Relaxed surfaces of CoLiAl2 (Fm-3m)

Miller indices refer to the conventional cell with roughly a = 5.9 Å. A slab's termination, or an adsorbate's site, needn't be the most stable one. Unless it was free, the lattice is the bulk crystal's, which may come from another functional.

A (110) slab (16 Al, 8 Co and 8 Li atoms), relaxed in RPBE:
32
Lattice="7.239 0 0 2.413 6.8249 0 0 0 20.3291" pbc="T T F"
Li 6.032 1.706 6.029
Li 3.619 5.119 6.029
Co 3.619 0 7.108
Al 1.234 0.872 7.085
Al 3.592 2.54 7.085
Co 1.206 3.412 7.108
Al 6.06 4.285 7.085
Al 8.418 5.953 7.085
Al 4.889 0.897 8.946
Al 7.176 2.515 8.946
Al 2.476 4.31 8.946
Al 4.763 5.928 8.946
Li 2.413 1.706 9.225
Li 7.239 5.119 9.225
Co 0 0 9.267
Co 4.826 3.412 9.267
Co 3.619 0 11.062
Li 6.032 1.706 11.104
Co 1.206 3.412 11.062
Li 3.619 5.119 11.104
Al 1.269 0.897 11.383
Al 3.557 2.515 11.383
Al 6.095 4.31 11.383
Al 8.383 5.928 11.383
Co 0 0 13.221
Al 4.854 0.872 13.244
Al 7.211 2.54 13.244
Co 4.826 3.412 13.221
Al 2.441 4.285 13.244
Al 4.798 5.953 13.244
Li 2.413 1.706 14.3
Li 7.239 5.119 14.3

A (110) slab with H added as an adsorbate (16 Al, 8 Co, 1 H and 8 Li atoms), relaxed in RPBE with the first 16 atoms held:
33
Lattice="2.413 6.8249 0 -7.239 0 0 0 0 20.3291" pbc="T T F"
Li -1.206 1.706 4.779
Li -3.619 5.119 4.779
Al -6.005 0.872 5.835
Al -3.647 2.54 5.835
Al -1.179 4.285 5.835
Al 1.179 5.953 5.835
Co -3.619 0 5.858
Co 1.206 3.412 5.858
Al -2.35 0.897 7.696
Al -0.063 2.515 7.696
Al -4.763 4.31 7.696
Al -2.476 5.928 7.696
Co 0 0 8.017
Li -4.826 1.706 7.975
Co -2.413 3.412 8.017
Li 0 5.119 7.975
Co 1.199 3.422 9.836
Co -1.236 6.809 9.845
Li -1.217 1.7 9.856
Li -3.628 5.122 9.861
Al -5.986 0.899 10.092
Al -3.689 2.504 10.121
Al -1.151 4.302 10.11
Al 1.142 5.937 10.15
Co -7.162 0.057 12.014
Al -2.372 0.866 11.997
Al -0.051 2.573 11.97
Co -2.424 3.405 11.953
Al -4.8 4.282 11.992
Al -2.43 5.919 11.995
Li -4.867 1.687 13.007
H -6.005 0.058 13.143
Li 0.016 5.128 13.066

A (110) slab with H added as an adsorbate (16 Al, 8 Co, 1 H and 8 Li atoms), relaxed in RPBE with the first 16 atoms held:
33
Lattice="2.413 6.8249 0 -7.239 0 0 0 0 20.3291" pbc="T T F"
Li -1.206 1.706 4.779
Li -3.619 5.119 4.779
Al -6.005 0.872 5.835
Al -3.647 2.54 5.835
Al -1.179 4.285 5.835
Al 1.179 5.953 5.835
Co -3.619 0 5.858
Co 1.206 3.412 5.858
Al -2.35 0.897 7.696
Al -0.063 2.515 7.696
Al -4.763 4.31 7.696
Al -2.476 5.928 7.696
Co 0 0 8.017
Li -4.826 1.706 7.975
Co -2.413 3.412 8.017
Li 0 5.119 7.975
Co -3.619 0 9.8
Li -1.225 1.693 9.846
Co 1.206 3.412 9.804
Li -3.599 5.133 9.845
Al -5.962 0.908 10.146
Al -3.694 2.512 10.145
Al -1.131 4.314 10.146
Al 1.137 5.918 10.145
Al -2.401 0.862 12.012
Al -0.053 2.522 11.967
Co -2.414 3.412 11.967
Al -4.773 4.303 11.964
Al -2.424 5.964 12.011
Co 2.413 6.824 11.967
Li -4.852 1.742 13.051
H 1.199 3.407 13.14
Li 0.025 5.082 13.051

A (110) slab with H added as an adsorbate (16 Al, 8 Co, 1 H and 8 Li atoms), relaxed in RPBE with the first 16 atoms held:
33
Lattice="2.413 6.8249 0 -7.239 0 0 0 0 20.3291" pbc="T T F"
Li -1.206 1.706 4.779
Li -3.619 5.119 4.779
Al -6.005 0.872 5.835
Al -3.647 2.54 5.835
Al -1.179 4.285 5.835
Al 1.179 5.953 5.835
Co -3.619 0 5.858
Co 1.206 3.412 5.858
Al -2.35 0.897 7.696
Al -0.063 2.515 7.696
Al -4.763 4.31 7.696
Al -2.476 5.928 7.696
Co 0 0 8.017
Li -4.826 1.706 7.975
Co -2.413 3.412 8.017
Li 0 5.119 7.975
Co -3.619 0 9.801
Co 1.206 3.412 9.801
Li -1.192 1.685 9.87
Li -3.634 5.14 9.87
Al -5.943 0.916 10.148
Al -3.677 2.519 10.115
Al -1.149 4.306 10.115
Al 1.117 5.909 10.148
Co -2.413 3.412 11.947
Co 0 0 11.997
Al -2.403 0.883 12.002
Al -0.032 2.56 12.002
Al -4.794 4.265 12.002
Al -2.423 5.942 12.002
Li -4.92 1.639 13.148
Li 0.094 5.185 13.148
H 0 0 13.523
